Relaxed structures: Fm-3m Pt(100) on R32 Ni3Se2(10-11)

9 cells of Pt(100) on 4 of Ni3Se2(10-11), with [01-1] along [1-10-1]; the film is strained by +1.0% and −0.2% in the plane and −0.5% along its normal. The learned potential PET-MAD placed the film on the substrate, for up to three pairs of terminations. DFT then relaxed up to 6 Å on each side of the interface, with the rest of the substrate held and the rest of the film rigid, and the same atoms of each slab alone.

The interface (Ni36Pt54Se24), relaxed in r2SCAN+rVV10:
114
Lattice="8.3799 0 0 -0.0966 8.3793 0 0 0 35.84" pbc="T T F"
Se 0.953 0.864 6.729
Se 5.143 0.864 6.729
Se 0.904 5.054 6.729
Se 5.095 5.054 6.729
Ni 0.007 2.937 7.038
Ni 4.197 2.937 7.038
Ni -0.041 7.127 7.038
Ni 4.149 7.127 7.038
Ni 3.053 0.894 7.875
Ni 7.243 0.894 7.875
Ni 3.005 5.084 7.875
Ni 7.194 5.084 7.875
Se 2.983 3.002 8.993
Se 7.173 3.002 8.993
Ni 0.927 4.16 8.968
Ni 5.117 4.16 8.968
Se 2.935 7.192 8.993
Se 7.125 7.192 8.993
Ni 0.879 8.35 8.968
Ni 5.069 8.35 8.968
Se 1.015 1.037 11.018
Se 5.205 1.037 11.018
Ni 4.098 3.101 11.047
Ni 8.288 3.101 11.047
Se 0.967 5.226 11.018
Se 5.157 5.226 11.018
Ni 4.049 7.29 11.047
Ni 8.239 7.29 11.047
Ni 3.093 0.988 12.088
Ni 7.283 0.988 12.088
Ni 3.045 5.178 12.088
Ni 7.235 5.178 12.088
Ni 0.954 4.141 13.091
Ni 5.131 4.145 13.111
Ni 0.929 8.355 13.109
Ni 5.096 8.352 13.138
Se 3.041 3.062 13.175
Se 7.211 3.063 13.159
Se 3.006 7.267 13.185
Se 7.188 7.272 13.161
Se 1.094 1.07 15.205
Se 5.23 1.053 15.247
Ni 8.339 3.095 15.194
Se 1.04 5.179 15.174
Se 5.204 5.252 15.159
Ni -0.023 7.309 15.17
Ni 4.149 3.124 15.267
Ni 4.12 7.324 15.291
Ni 7.332 5.197 16.229
Ni 7.319 1.057 16.305
Ni 3.089 5.181 16.281
Ni 3.152 1.015 16.431
Se 7.2 7.287 17.175
Ni 0.968 0.012 17.31
Ni 1.016 3.896 17.273
Ni 5.248 4.318 17.299
Se 2.867 7.243 17.28
Se 3.19 3.124 17.442
Se 7.242 3.128 17.38
Ni 5.293 0.064 17.468
Pt 3.945 1.588 19.254
Pt 6.756 1.603 19.284
Pt 1.14 1.69 19.312
Pt 3.918 7.228 19.417
Pt 3.857 4.532 19.465
Pt 6.719 4.529 19.452
Pt 1.061 7.248 19.53
Pt 6.688 7.233 19.499
Pt 1.105 4.568 19.618
Pt 5.352 0.329 21.337
Pt 2.572 0.335 21.395
Pt 8.156 0.343 21.419
Pt 2.538 3.046 21.385
Pt 5.316 3.047 21.367
Pt 8.087 3.053 21.399
Pt 5.277 5.862 21.421
Pt 2.525 5.918 21.48
Pt 8.052 5.898 21.503
Pt 3.947 1.699 23.347
Pt 1.151 1.711 23.359
Pt 6.724 1.696 23.359
Pt 1.114 4.485 23.355
Pt 3.905 4.477 23.36
Pt 6.69 4.476 23.37
Pt 1.087 7.3 23.37
Pt 3.89 7.306 23.358
Pt 6.65 7.306 23.359
Pt 2.558 0.306 25.281
Pt 5.351 0.306 25.281
Pt 8.145 0.306 25.281
Pt 2.526 3.099 25.281
Pt 5.319 3.099 25.281
Pt 8.112 3.099 25.281
Pt 2.494 5.893 25.281
Pt 5.287 5.893 25.281
Pt 8.08 5.893 25.281
Pt 1.146 1.703 27.23
Pt 3.94 1.703 27.23
Pt 6.733 1.703 27.23
Pt 1.114 4.496 27.23
Pt 3.908 4.496 27.23
Pt 6.701 4.496 27.23
Pt 1.082 7.289 27.23
Pt 3.875 7.289 27.23
Pt 6.669 7.289 27.23
Pt 2.56 0.309 29.131
Pt 5.353 0.309 29.131
Pt 8.147 0.309 29.131
Pt 2.528 3.102 29.131
Pt 5.321 3.102 29.131
Pt 8.114 3.102 29.131
Pt 2.496 5.895 29.131
Pt 5.289 5.895 29.131
Pt 8.082 5.895 29.131

The strained slab of Fm-3m Pt(100) alone (Pt54), relaxed in r2SCAN+rVV10:
54
Lattice="8.3799 0 0 -0.0966 8.3793 0 0 0 23.04" pbc="T T F"
Pt 1.194 1.671 6.71
Pt 3.987 1.671 6.71
Pt 6.78 1.671 6.71
Pt 1.161 4.464 6.71
Pt 3.955 4.464 6.71
Pt 6.748 4.464 6.71
Pt 1.129 7.257 6.71
Pt 3.922 7.257 6.71
Pt 6.716 7.257 6.71
Pt 2.607 0.274 8.624
Pt 5.4 0.274 8.624
Pt 8.193 0.274 8.624
Pt 2.575 3.067 8.624
Pt 5.368 3.067 8.624
Pt 8.161 3.067 8.624
Pt 2.542 5.861 8.624
Pt 5.336 5.861 8.625
Pt 8.129 5.861 8.625
Pt 1.194 1.67 10.561
Pt 3.987 1.67 10.561
Pt 6.78 1.67 10.561
Pt 1.161 4.463 10.561
Pt 3.955 4.463 10.561
Pt 6.748 4.463 10.561
Pt 1.129 7.257 10.561
Pt 3.922 7.257 10.561
Pt 6.716 7.257 10.561
Pt 2.606 0.273 12.492
Pt 5.4 0.273 12.492
Pt 8.193 0.273 12.492
Pt 2.574 3.066 12.492
Pt 5.367 3.066 12.492
Pt 8.161 3.066 12.492
Pt 2.542 5.859 12.492
Pt 5.335 5.859 12.492
Pt 8.129 5.859 12.492
Pt 1.195 1.67 14.441
Pt 3.988 1.67 14.441
Pt 6.781 1.67 14.441
Pt 1.163 4.463 14.441
Pt 3.956 4.463 14.441
Pt 6.749 4.463 14.441
Pt 1.13 7.256 14.441
Pt 3.924 7.256 14.441
Pt 6.717 7.256 14.441
Pt 2.608 0.276 16.343
Pt 5.402 0.276 16.343
Pt 8.195 0.276 16.343
Pt 2.576 3.069 16.343
Pt 5.37 3.069 16.343
Pt 8.163 3.069 16.343
Pt 2.544 5.862 16.343
Pt 5.337 5.862 16.343
Pt 8.131 5.862 16.343
